Relaxed point defects in ZrS2Se (P21/m)

Each is one defect in a periodic cell, named by the atoms that it adds and removes. Nearby atoms may have rearranged, and its site needn't be the most stable one. Unless it was free, the lattice is the bulk crystal's, which may come from another functional.

Zr in place of one S atom (S23Se12Zr13, charge -5, atomic moments summing to 0.6 μB), loosely relaxed in r2SCAN+rVV10:
48
Lattice="4.1854 0 9.038 10.6894 0 -0.0203 0 11.0613 0" pbc="T T T"
S 7.193 6.403 1.338
S 5.136 6.425 1.42
S 7.708 2.692 1.49
S 10.474 2.737 1.504
S 1.754 6.427 1.467
S 2.022 2.738 1.585
S 4.798 2.728 1.583
S 10.388 6.405 1.56
S 2.028 10.084 1.621
S 4.836 10.078 1.555
S 7.577 10.1 1.569
S 10.177 10.11 1.621
Zr 6.149 0.843 2.738
Zr 6.168 4.465 2.822
Zr 11.533 0.843 2.936
Zr 6.181 8.379 2.86
Zr 11.52 4.532 3.029
Zr 11.458 8.346 2.989
Se 3.511 4.666 3.917
Se 3.52 0.911 3.991
Se 8.839 4.502 4.035
Se 3.472 8.221 3.987
Se 8.852 0.898 4.066
Se 8.811 8.256 4.092
Se 6.177 2.676 4.863
Se 6.175 6.43 4.858
Se 6.123 10.129 4.943
Se 11.575 2.704 5.037
Se 11.515 6.425 5.04
Se 11.508 10.109 5.074
Zr 3.66 2.888 5.912
Zr 3.496 10.098 5.913
Zr 8.778 6.319 6.037
Zr 3.595 6.387 6.02
Zr 8.737 10.212 6.121
Zr 8.657 2.618 6.219
S 7.262 0.842 7.346
S 5.068 4.564 7.375
S 7.307 4.558 7.402
S 10.199 0.855 7.478
S 13.726 1.021 7.526
S 9.968 4.464 7.505
S 13.147 4.599 7.465
S 9.79 8.231 7.544
S 13.243 8.266 7.538
S 4.606 8.365 7.502
S 7.735 8.216 7.554
Zr 11.68 2.642 8.042

Se in place of one Zr atom (S24Se13Zr11, charge +2), loosely relaxed in r2SCAN+rVV10:
48
Lattice="4.1854 0 9.038 10.6894 0 -0.0203 0 11.0613 0" pbc="T T T"
S 10.321 3.225 1.316
S 10.374 9.679 1.307
S 1.671 9.855 1.331
S 7.124 2.777 1.428
S 1.608 2.93 1.408
S 1.744 6.44 1.416
S 7.114 6.453 1.444
S 10.408 6.459 1.399
S 7.127 10.129 1.43
S 5.059 2.767 1.479
S 5.048 6.462 1.488
S 5.063 10.152 1.478
Zr 6.146 0.926 2.941
Zr 6.101 4.618 2.989
Zr 11.427 4.63 3.047
Zr 6.104 8.294 2.991
Zr 11.447 8.269 3.056
Se 11.578 0.941 3.624
Se 3.428 0.916 4.025
Se 8.824 0.928 3.958
Se 3.42 4.576 3.959
Se 8.769 4.62 3.983
Se 3.427 8.324 3.961
Se 8.776 8.295 3.978
Se 6.105 2.732 4.989
Se 6.105 6.457 5.031
Se 6.099 10.186 4.989
Se 11.444 6.451 5.087
Se 11.457 2.767 5.163
Se 11.457 10.138 5.161
Zr 3.5 2.771 6.046
Zr 8.726 2.754 6.01
Zr 3.452 6.458 5.96
Zr 8.751 6.459 6.017
Zr 8.732 10.159 6.007
Zr 3.49 10.138 6.051
S 4.538 0.921 7.546
S 7.714 0.928 7.546
S 9.773 0.924 7.542
S 4.494 4.638 7.497
S 9.815 4.594 7.513
S 13.12 4.626 7.503
S 4.51 8.265 7.476
S 9.827 8.314 7.508
S 13.133 8.286 7.522
S 13.166 0.928 7.592
S 7.753 4.605 7.558
S 7.765 8.324 7.561

Se in place of one Zr atom (S24Se13Zr11, charge -2), relaxed in r2SCAN+rVV10:
48
Lattice="4.1854 0 9.038 10.6894 0 -0.0203 0 11.0613 0" pbc="T T T"
S 1.836 3.255 1.118
S 1.842 9.65 1.128
S 10.509 6.458 1.402
S 10.626 2.643 1.5
S 7.098 2.741 1.522
S 5.024 2.772 1.541
S 5.074 6.45 1.502
S 7.138 6.45 1.509
S 1.869 6.452 1.547
S 5.036 10.122 1.543
S 7.11 10.156 1.534
S 10.634 10.263 1.514
Zr 6.1 4.597 3.04
Zr 11.487 4.6 2.964
Zr 6.102 8.294 3.045
Zr 11.491 8.305 2.973
Zr 6.019 0.92 3.12
Se 11.154 0.926 3.092
Se 8.78 4.59 3.943
Se 8.784 8.312 3.944
Se 3.496 0.919 4.048
Se 3.435 4.602 3.981
Se 3.437 8.303 3.98
Se 8.479 0.924 4.135
Se 11.432 2.77 5.004
Se 11.451 6.45 5.012
Se 11.439 10.144 5.01
Se 6.077 2.839 5.116
Se 6.103 6.451 5.064
Se 6.086 10.068 5.113
Zr 8.812 6.458 5.946
Zr 3.416 2.74 6.002
Zr 8.743 2.759 6.018
Zr 3.39 6.457 5.986
Zr 3.421 10.163 6.002
Zr 8.747 10.155 6.02
S 4.498 0.92 7.53
S 9.833 0.926 7.497
S 4.402 4.627 7.523
S 9.839 4.622 7.518
S 13.027 4.615 7.493
S 7.776 4.667 7.516
S 4.415 8.273 7.516
S 7.781 8.251 7.515
S 9.844 8.288 7.52
S 13.04 8.293 7.51
S 13.126 0.919 7.584
S 7.778 0.93 7.678

Se in place of one Zr atom (S24Se13Zr11, charge -4), loosely relaxed in r2SCAN+rVV10:
48
Lattice="4.1854 0 9.038 10.6894 0 -0.0203 0 11.0613 0" pbc="T T T"
S 1.855 3.148 1.214
S 10.324 9.748 1.234
S 10.409 6.338 1.436
S 7.119 6.454 1.444
S 1.763 6.57 1.426
S 5.048 2.755 1.497
S 7.123 2.759 1.477
S 5.057 6.452 1.47
S 5.044 10.142 1.508
S 7.117 10.152 1.47
S 10.584 2.651 1.564
S 1.589 10.259 1.59
Zr 11.49 4.609 2.943
Zr 6.095 0.924 3.028
Zr 6.102 4.617 3.012
Zr 6.097 8.284 3.012
Zr 11.399 8.284 2.957
Se 11.435 0.915 3.445
Se 3.443 4.626 3.986
Se 8.779 4.613 3.967
Se 3.422 8.294 3.974
Se 8.756 8.282 3.988
Se 3.467 0.926 4.112
Se 8.724 0.928 4.116
Se 11.445 6.448 4.947
Se 6.104 2.754 5.015
Se 6.106 6.448 4.979
Se 6.107 10.158 5.009
Se 11.444 2.791 5.118
Se 11.45 10.114 5.121
Zr 3.45 2.858 6.103
Zr 8.749 2.881 6.123
Zr 8.785 6.442 6.133
Zr 3.426 6.457 6.129
Zr 3.474 10.035 6.112
Zr 8.754 10.046 6.104
S 4.692 4.633 7.436
S 7.475 4.642 7.424
S 10.129 4.595 7.391
S 12.812 4.6 7.384
S 4.779 8.269 7.385
S 7.486 8.277 7.428
S 10.088 8.302 7.396
S 12.815 8.309 7.371
S 4.525 0.927 7.547
S 7.74 0.931 7.619
S 9.794 0.926 7.563
S 13.164 0.914 7.607

Se in place of one Zr atom (S24Se13Zr11, charge -6), loosely relaxed in r2SCAN+rVV10:
48
Lattice="4.1854 0 9.038 10.6894 0 -0.0203 0 11.0613 0" pbc="T T T"
S 1.751 3.05 1.242
S 1.731 9.83 1.217
S 10.467 6.46 1.377
S 7.077 2.743 1.472
S 10.446 2.716 1.529
S 5.012 2.783 1.514
S 1.839 6.448 1.487
S 7.153 6.447 1.502
S 5.087 6.458 1.475
S 5.009 10.128 1.515
S 7.074 10.151 1.468
S 10.443 10.191 1.555
Zr 11.461 4.611 2.933
Zr 11.466 8.29 2.938
Zr 6.019 0.92 3.045
Zr 6.102 4.61 3.04
Zr 6.103 8.294 3.041
Se 11.105 0.928 3.347
Se 3.44 4.597 4.014
Se 8.785 4.598 4.003
Se 3.44 8.301 4.014
Se 8.787 8.318 4.007
Se 3.448 0.92 4.076
Se 8.67 0.921 4.14
Se 11.46 6.446 4.935
Se 6.138 2.749 5.009
Se 11.44 2.801 5.019
Se 6.117 6.453 5.006
Se 11.442 10.118 5.019
Se 6.134 10.155 5.01
Zr 3.404 6.451 6.136
Zr 8.839 6.455 6.143
Zr 3.436 2.731 6.175
Zr 8.822 2.783 6.246
Zr 8.824 10.125 6.248
Zr 3.431 10.175 6.177
S 4.671 4.618 7.41
S 10.2 4.617 7.424
S 12.757 4.589 7.383
S 4.662 8.292 7.411
S 10.215 8.286 7.418
S 12.756 8.317 7.388
S 4.705 0.923 7.483
S 7.525 0.924 7.468
S 10.186 0.926 7.47
S 12.813 0.925 7.481
S 7.57 4.644 7.452
S 7.568 8.27 7.45

Se in place of one Zr atom (S24Se13Zr11, charge +1, atomic moments summing to 0.7 μB), loosely relaxed in r2SCAN+rVV10:
48
Lattice="4.1854 0 9.038 10.6894 0 -0.0203 0 11.0613 0" pbc="T T T"
S 10.364 3.081 1.328
S 7.144 2.786 1.427
S 7.091 6.448 1.428
S 1.713 6.459 1.425
S 10.32 9.832 1.355
S 7.13 10.113 1.428
S 5.076 2.758 1.463
S 5.026 6.451 1.493
S 10.344 6.461 1.518
S 5.064 10.148 1.476
S 1.628 2.649 1.619
S 1.576 10.267 1.61
Zr 6.186 0.923 2.946
Zr 6.096 4.61 2.99
Zr 11.416 4.639 2.988
Zr 6.089 8.286 2.993
Zr 11.416 8.267 3.006
Se 11.807 0.952 3.409
Se 8.819 0.913 3.913
Se 3.425 4.583 3.957
Se 8.757 4.608 3.964
Se 3.419 8.322 3.958
Se 8.752 8.294 3.966
Se 3.503 0.914 4.056
Se 6.096 2.731 4.993
Se 6.099 6.45 5.027
Se 6.081 10.174 4.994
Se 11.475 2.805 5.113
Se 11.435 6.449 5.062
Se 11.468 10.109 5.114
Zr 8.766 2.741 5.963
Zr 3.435 6.454 5.959
Zr 8.756 6.454 5.997
Zr 8.761 10.16 5.969
Zr 3.459 2.796 6.061
Zr 3.443 10.11 6.069
S 4.5 0.919 7.541
S 7.738 0.927 7.518
S 9.799 0.918 7.504
S 4.509 4.65 7.493
S 7.755 4.587 7.534
S 9.818 4.586 7.484
S 13.135 4.633 7.55
S 4.511 8.256 7.491
S 7.755 8.327 7.539
S 9.818 8.303 7.491
S 13.127 0.928 7.574
S 13.135 8.263 7.561

Se in place of one Zr atom (S24Se13Zr11, charge -1, atomic moments summing to 0.7 μB), loosely relaxed in r2SCAN+rVV10:
48
Lattice="4.1854 0 9.038 10.6894 0 -0.0203 0 11.0613 0" pbc="T T T"
S 1.801 3.159 1.179
S 1.785 9.747 1.177
S 10.493 6.455 1.424
S 10.561 2.64 1.542
S 7.082 2.749 1.495
S 5.009 2.777 1.526
S 7.135 6.449 1.51
S 5.07 6.451 1.5
S 5.015 10.121 1.527
S 7.087 10.147 1.5
S 1.856 6.453 1.551
S 10.55 10.266 1.562
Zr 6.095 4.6 3.034
Zr 11.486 4.59 2.961
Zr 6.096 8.295 3.037
Zr 11.484 8.317 2.967
Zr 6.022 0.919 3.064
Se 11.161 0.925 3.216
Se 8.783 4.601 3.938
Se 8.785 8.305 3.942
Se 3.479 0.919 4.034
Se 3.439 4.603 3.982
Se 3.439 8.3 3.982
Se 8.577 0.924 4.051
Se 11.437 2.774 5.046
Se 11.454 6.451 5.008
Se 11.441 10.137 5.049
Se 6.102 2.797 5.082
Se 6.109 6.45 5.062
Se 6.106 10.109 5.081
Zr 3.439 2.748 5.999
Zr 8.765 2.776 6.01
Zr 3.41 6.452 5.992
Zr 8.8 6.457 5.956
Zr 8.769 10.138 6.012
Zr 3.441 10.158 6.001
S 4.498 0.922 7.53
S 9.836 0.925 7.496
S 4.432 4.623 7.527
S 7.77 4.648 7.528
S 9.834 4.621 7.509
S 13.059 4.609 7.505
S 4.45 8.273 7.51
S 7.776 8.273 7.529
S 9.841 8.287 7.506
S 13.075 8.297 7.52
S 7.775 0.93 7.598
S 13.126 0.922 7.557

Se in place of one Zr atom (S24Se13Zr11, charge -5, atomic moments summing to 0.7 μB), relaxed in r2SCAN+rVV10:
48
Lattice="4.1854 0 9.038 10.6894 0 -0.0203 0 11.0613 0" pbc="T T T"
S 1.885 3.21 1.185
S 10.268 9.677 1.209
S 10.409 6.317 1.449
S 7.122 6.455 1.449
S 1.756 6.587 1.443
S 10.622 2.674 1.521
S 5.049 2.751 1.516
S 7.124 2.76 1.495
S 5.062 6.445 1.472
S 5.053 10.141 1.528
S 1.526 10.24 1.538
S 7.127 10.161 1.489
Zr 6.103 4.614 3.022
Zr 11.501 4.602 2.958
Zr 6.101 8.284 3.019
Zr 11.379 8.293 2.968
Zr 6.101 0.924 3.083
Se 11.436 0.926 3.35
Se 3.44 4.635 3.99
Se 8.781 4.614 3.976
Se 3.421 8.292 3.967
Se 8.757 8.27 3.999
Se 3.56 0.913 4.124
Se 8.634 0.936 4.139
Se 6.094 2.804 5.044
Se 6.105 6.451 4.984
Se 11.444 6.451 4.953
Se 6.119 10.109 5.036
Se 11.425 2.749 5.076
Se 11.471 10.162 5.072
Zr 3.458 2.849 6.087
Zr 8.728 2.876 6.12
Zr 8.789 6.439 6.149
Zr 3.423 6.465 6.134
Zr 3.497 10.035 6.099
Zr 8.748 10.054 6.093
S 4.685 4.639 7.434
S 10.134 4.595 7.39
S 12.814 4.598 7.383
S 7.465 4.65 7.427
S 4.786 8.258 7.391
S 7.489 8.275 7.434
S 10.086 8.312 7.4
S 12.824 8.309 7.371
S 4.539 0.929 7.556
S 7.733 0.925 7.643
S 9.785 0.926 7.558
S 13.176 0.909 7.592

Se in place of one Zr atom (S24Se13Zr11, charge -7, atomic moments summing to 0.7 μB), relaxed in r2SCAN+rVV10:
48
Lattice="4.1854 0 9.038 10.6894 0 -0.0203 0 11.0613 0" pbc="T T T"
S 1.778 3.112 1.182
S 1.767 9.777 1.169
S 10.48 6.463 1.383
S 7.079 2.74 1.485
S 10.488 2.719 1.518
S 5.013 2.77 1.535
S 1.853 6.449 1.5
S 5.082 6.453 1.482
S 7.148 6.451 1.505
S 5.016 10.13 1.539
S 7.081 10.163 1.481
S 10.49 10.191 1.542
Zr 11.472 4.604 2.931
Zr 11.478 8.3 2.939
Zr 6.099 4.605 3.05
Zr 6.039 0.921 3.1
Zr 6.104 8.298 3.051
Se 11.178 0.929 3.319
Se 3.433 4.605 4.014
Se 8.786 4.596 3.996
Se 3.437 8.304 4.016
Se 8.792 8.305 4
Se 3.513 0.921 4.112
Se 8.563 0.918 4.146
Se 11.454 6.449 4.93
Se 6.107 2.809 5.046
Se 11.449 2.78 4.991
Se 6.114 6.453 5.008
Se 6.122 10.098 5.045
Se 11.455 10.14 4.989
Zr 3.391 6.456 6.135
Zr 8.836 6.451 6.141
Zr 3.443 2.741 6.179
Zr 8.784 2.76 6.218
Zr 8.787 10.144 6.218
Zr 3.442 10.165 6.183
S 4.647 4.64 7.429
S 7.561 4.644 7.445
S 10.194 4.601 7.406
S 12.751 4.598 7.388
S 4.657 8.271 7.422
S 7.564 8.263 7.448
S 10.193 8.3 7.41
S 12.745 8.311 7.388
S 4.713 0.924 7.488
S 7.492 0.922 7.489
S 10.149 0.924 7.459
S 12.815 0.926 7.465

S in place of one Zr atom (S25Se12Zr11, charge +2), loosely relaxed in r2SCAN+rVV10:
48
Lattice="4.1854 0 9.038 10.6894 0 -0.0203 0 11.0613 0" pbc="T T T"
S 1.74 9.824 1.228
S 1.783 3.049 1.28
S 7.095 2.748 1.416
S 5.027 2.81 1.437
S 7.139 6.444 1.437
S 10.427 6.448 1.438
S 5.025 10.102 1.435
S 7.094 10.148 1.408
S 1.798 6.437 1.477
S 5.072 6.452 1.455
S 10.63 2.499 1.757
S 10.593 10.363 1.758
Zr 5.979 0.919 2.9
Zr 6.109 4.608 2.97
Zr 11.459 4.628 2.981
Zr 6.11 8.287 2.962
Zr 11.463 8.266 2.97
S 11.066 0.922 3.515
Se 3.322 0.921 3.856
Se 3.431 4.607 3.941
Se 8.778 4.574 3.949
Se 3.435 8.3 3.942
Se 8.748 0.879 4.03
Se 8.781 8.287 3.958
Se 6.124 2.722 4.967
Se 6.109 6.459 5.014
Se 6.13 10.197 4.954
Se 11.42 2.772 5.113
Se 11.456 6.448 5.072
Se 11.424 10.108 5.12
Zr 3.447 2.749 5.957
Zr 8.759 6.436 5.983
Zr 3.453 6.462 5.981
Zr 3.437 10.182 5.955
Zr 8.755 2.783 6.056
Zr 8.765 10.098 6.067
S 4.525 0.92 7.45
S 4.514 8.316 7.448
S 9.805 0.912 7.546
S 13.155 0.936 7.546
S 4.498 4.575 7.478
S 9.808 4.619 7.522
S 13.126 4.6 7.497
S 9.818 8.246 7.519
S 13.141 8.328 7.501
S 7.741 0.906 7.558
S 7.745 4.609 7.575
S 7.753 8.255 7.575

S in place of one Zr atom (S25Se12Zr11, charge -2), loosely relaxed in r2SCAN+rVV10:
48
Lattice="4.1854 0 9.038 10.6894 0 -0.0203 0 11.0613 0" pbc="T T T"
S 1.839 3.273 1.115
S 1.84 9.615 1.121
S 10.503 6.45 1.433
S 10.706 2.505 1.507
S 7.102 2.73 1.537
S 5.032 2.756 1.528
S 5.063 6.447 1.496
S 7.127 6.443 1.496
S 5.036 10.129 1.521
S 7.107 10.149 1.536
S 10.708 10.385 1.52
S 1.857 6.446 1.575
S 11.137 0.917 2.855
Zr 6.089 4.594 3.031
Zr 11.474 4.569 3.004
Zr 6.087 8.293 3.034
Zr 11.475 8.319 3.014
Zr 6.013 0.909 3.121
Se 8.775 4.59 3.938
Se 8.775 8.298 3.938
Se 3.452 0.915 4.024
Se 3.426 4.604 3.981
Se 3.424 8.288 3.981
Se 8.503 0.917 4.121
Se 11.423 2.776 5.002
Se 11.453 6.442 5.008
Se 11.429 10.126 5.005
Se 6.072 2.823 5.101
Se 6.102 6.446 5.051
Se 6.075 10.071 5.101
Zr 3.385 2.738 5.982
Zr 8.763 2.747 6.009
Zr 3.394 6.447 5.991
Zr 8.805 6.449 5.956
Zr 3.386 10.153 5.981
Zr 8.767 10.153 6.007
S 4.475 0.913 7.501
S 9.837 0.916 7.506
S 4.429 4.614 7.491
S 7.774 4.647 7.516
S 9.839 4.615 7.513
S 13.054 4.604 7.528
S 4.438 8.272 7.483
S 7.774 8.258 7.513
S 9.84 8.28 7.515
S 13.063 8.292 7.536
S 13.101 0.917 7.565
S 7.779 0.923 7.665

S in place of one Zr atom (S25Se12Zr11, charge -4), loosely relaxed in r2SCAN+rVV10:
48
Lattice="4.1854 0 9.038 10.6894 0 -0.0203 0 11.0613 0" pbc="T T T"
S 1.877 3.189 1.171
S 10.304 9.731 1.212
S 10.409 6.327 1.432
S 7.122 6.456 1.444
S 1.759 6.584 1.423
S 5.055 2.762 1.491
S 7.133 2.766 1.486
S 5.06 6.452 1.464
S 5.042 10.138 1.514
S 7.117 10.147 1.469
S 10.678 2.565 1.637
S 1.514 10.332 1.671
Zr 11.5 4.597 2.934
Zr 6.097 0.925 3.024
Zr 6.105 4.621 3.013
Zr 6.097 8.281 3.014
Zr 11.389 8.293 2.954
S 11.427 0.909 3.534
Se 3.442 4.624 3.982
Se 8.785 4.61 3.969
Se 3.415 8.297 3.964
Se 8.757 8.285 3.99
Se 3.464 0.929 4.101
Se 8.718 0.929 4.12
Se 11.443 6.445 4.937
Se 6.103 2.752 5.013
Se 6.105 6.451 4.983
Se 6.105 10.16 5.009
Se 11.44 2.744 5.097
Se 11.449 10.154 5.104
Zr 3.437 2.844 6.092
Zr 8.757 2.875 6.126
Zr 8.8 6.444 6.132
Zr 3.411 6.457 6.11
Zr 3.457 10.042 6.1
Zr 8.769 10.053 6.105
S 4.656 4.632 7.427
S 7.484 4.642 7.411
S 10.162 4.59 7.375
S 12.799 4.597 7.376
S 4.737 8.269 7.376
S 7.518 8.283 7.431
S 10.126 8.308 7.389
S 12.791 8.308 7.363
S 4.52 0.923 7.542
S 7.743 0.927 7.627
S 9.797 0.926 7.572
S 13.158 0.911 7.608

S in place of one Zr atom (S25Se12Zr11, charge -6), loosely relaxed in r2SCAN+rVV10:
48
Lattice="4.1854 0 9.038 10.6894 0 -0.0203 0 11.0613 0" pbc="T T T"
S 2.019 9.452 1.074
S 10.075 3.328 1.224
S 1.707 6.201 1.43
S 1.232 2.516 1.479
S 7.103 2.758 1.525
S 7.127 6.449 1.487
S 5.07 6.467 1.507
S 10.392 6.627 1.45
S 5.12 10.15 1.514
S 10.962 10.399 1.521
S 5.026 2.757 1.591
S 7.196 10.16 1.582
S 11.466 0.806 3.011
Zr 11.311 4.551 3.021
Zr 11.55 8.278 2.963
Zr 6.085 4.621 3.071
Zr 6.127 8.294 3.06
Zr 6.108 0.926 3.162
Se 3.384 4.616 3.96
Se 8.741 4.664 4.045
Se 3.449 8.253 3.988
Se 8.815 8.297 3.972
Se 3.601 0.939 4.13
Se 8.595 0.946 4.185
Se 11.445 6.459 4.949
Se 11.442 10.188 4.926
Se 11.439 2.705 4.973
Se 6.106 6.466 5.023
Se 6.093 2.846 5.101
Se 6.107 10.075 5.091
Zr 3.414 10.073 6.046
Zr 3.397 2.871 6.068
Zr 8.805 2.871 6.114
Zr 3.358 6.454 6.146
Zr 8.793 10.055 6.09
Zr 8.861 6.479 6.192
S 4.629 4.647 7.389
S 10.226 4.628 7.435
S 12.697 4.625 7.39
S 4.593 8.278 7.415
S 7.577 8.278 7.43
S 10.247 8.339 7.406
S 12.718 8.331 7.389
S 4.472 0.931 7.539
S 9.849 0.925 7.549
S 7.601 4.651 7.468
S 13.108 0.929 7.566
S 7.797 0.929 7.672

S in place of one Zr atom (S25Se12Zr11, charge +1, atomic moments summing to 0.7 μB), loosely relaxed in r2SCAN+rVV10:
48
Lattice="4.1854 0 9.038 10.6894 0 -0.0203 0 11.0613 0" pbc="T T T"
S 1.719 9.829 1.25
S 1.748 3.036 1.267
S 7.093 2.739 1.429
S 10.439 6.429 1.415
S 7.087 10.146 1.429
S 5.024 2.796 1.458
S 1.81 6.423 1.469
S 5.076 6.447 1.483
S 7.141 6.446 1.465
S 5.016 10.101 1.455
S 10.566 2.55 1.715
S 10.528 10.316 1.72
Zr 5.985 0.913 2.937
Zr 6.115 4.597 2.996
Zr 11.461 4.624 2.995
Zr 11.463 8.249 2.959
Zr 6.108 8.294 2.995
S 11.029 0.876 3.454
Se 3.357 0.927 3.905
Se 3.432 8.299 3.947
Se 8.771 0.924 4.033
Se 3.44 4.598 3.954
Se 8.785 4.587 3.954
Se 8.779 8.307 3.953
Se 6.149 2.711 4.988
Se 6.111 6.447 5.021
Se 6.137 10.186 4.987
Se 11.426 2.77 5.092
Se 11.456 6.454 5.052
Se 11.42 10.116 5.08
Zr 3.445 10.18 5.947
Zr 3.448 2.735 5.961
Zr 8.777 6.45 5.958
Zr 3.433 6.458 5.972
Zr 8.771 10.11 6.048
Zr 8.79 2.796 6.056
S 4.5 8.302 7.436
S 4.516 0.917 7.483
S 9.821 0.912 7.534
S 13.145 0.922 7.534
S 4.5 4.594 7.46
S 9.826 4.637 7.516
S 13.128 4.588 7.511
S 9.83 8.262 7.505
S 13.129 8.331 7.506
S 7.756 0.924 7.56
S 7.76 4.637 7.555
S 7.764 8.272 7.554

S in place of one Zr atom (S25Se12Zr11, charge -1, atomic moments summing to 0.7 μB), relaxed in r2SCAN+rVV10:
48
Lattice="4.1854 0 9.038 10.6894 0 -0.0203 0 11.0613 0" pbc="T T T"
S 1.776 3.132 1.205
S 1.761 9.758 1.203
S 10.479 6.448 1.411
S 7.088 2.742 1.486
S 5.015 2.766 1.509
S 1.843 6.446 1.516
S 5.062 6.445 1.487
S 7.127 6.442 1.487
S 5.018 10.122 1.508
S 7.09 10.14 1.487
S 10.589 2.538 1.644
S 10.579 10.352 1.66
Zr 6.093 4.594 3.018
Zr 11.475 4.601 2.978
Zr 6.094 8.292 3.019
Zr 11.474 8.29 2.984
Zr 6.021 0.912 3.051
S 11.129 0.917 3.184
Se 8.778 4.593 3.933
Se 8.778 8.301 3.934
Se 3.464 0.913 4.012
Se 8.599 0.916 4.02
Se 3.435 4.597 3.972
Se 3.434 8.294 3.973
Se 11.437 2.751 5.014
Se 6.104 6.444 5.042
Se 11.452 6.443 5.028
Se 11.44 10.146 5.019
Se 6.106 2.78 5.063
Se 6.108 10.112 5.063
Zr 8.797 6.45 5.945
Zr 3.43 2.731 5.984
Zr 8.781 2.765 5.993
Zr 3.403 6.445 5.987
Zr 8.784 10.134 5.995
Zr 3.432 10.161 5.987
S 4.495 0.915 7.533
S 9.832 0.918 7.493
S 13.121 0.916 7.548
S 4.451 4.614 7.488
S 7.772 4.635 7.513
S 9.837 4.615 7.486
S 13.078 4.593 7.518
S 4.466 8.269 7.474
S 7.778 8.273 7.515
S 9.843 8.28 7.484
S 13.094 8.299 7.532
S 7.769 0.923 7.568

S in place of one Zr atom (S25Se12Zr11, charge -5, atomic moments summing to 0.7 μB), loosely relaxed in r2SCAN+rVV10:
48
Lattice="4.1854 0 9.038 10.6894 0 -0.0203 0 11.0613 0" pbc="T T T"
S 1.897 3.221 1.158
S 10.268 9.677 1.19
S 10.409 6.311 1.437
S 7.124 6.456 1.449
S 1.754 6.596 1.429
S 5.051 2.754 1.507
S 7.131 2.76 1.501
S 5.063 6.45 1.468
S 5.05 10.142 1.522
S 7.128 10.155 1.484
S 10.695 2.583 1.619
S 1.469 10.324 1.647
Zr 11.507 4.594 2.943
Zr 6.103 4.614 3.019
Zr 6.1 8.288 3.017
Zr 11.374 8.298 2.958
Zr 6.1 0.922 3.073
S 11.437 0.917 3.485
Se 3.438 4.632 3.984
Se 8.786 4.615 3.97
Se 3.412 8.295 3.954
Se 8.759 8.274 3.996
Se 3.554 0.919 4.11
Se 8.637 0.93 4.131
Se 11.443 6.449 4.942
Se 6.095 2.798 5.04
Se 6.104 6.453 4.981
Se 6.113 10.112 5.035
Se 11.428 2.712 5.066
Se 11.466 10.196 5.066
Zr 3.451 2.842 6.081
Zr 8.736 2.872 6.114
Zr 8.806 6.443 6.146
Zr 3.405 6.464 6.118
Zr 3.483 10.042 6.087
Zr 8.755 10.054 6.093
S 4.655 4.641 7.424
S 10.163 4.59 7.376
S 12.797 4.596 7.374
S 7.482 4.651 7.415
S 4.742 8.255 7.38
S 7.518 8.275 7.436
S 10.128 8.318 7.39
S 12.796 8.315 7.362
S 4.537 0.925 7.549
S 7.73 0.925 7.636
S 9.783 0.927 7.56
S 13.174 0.908 7.591
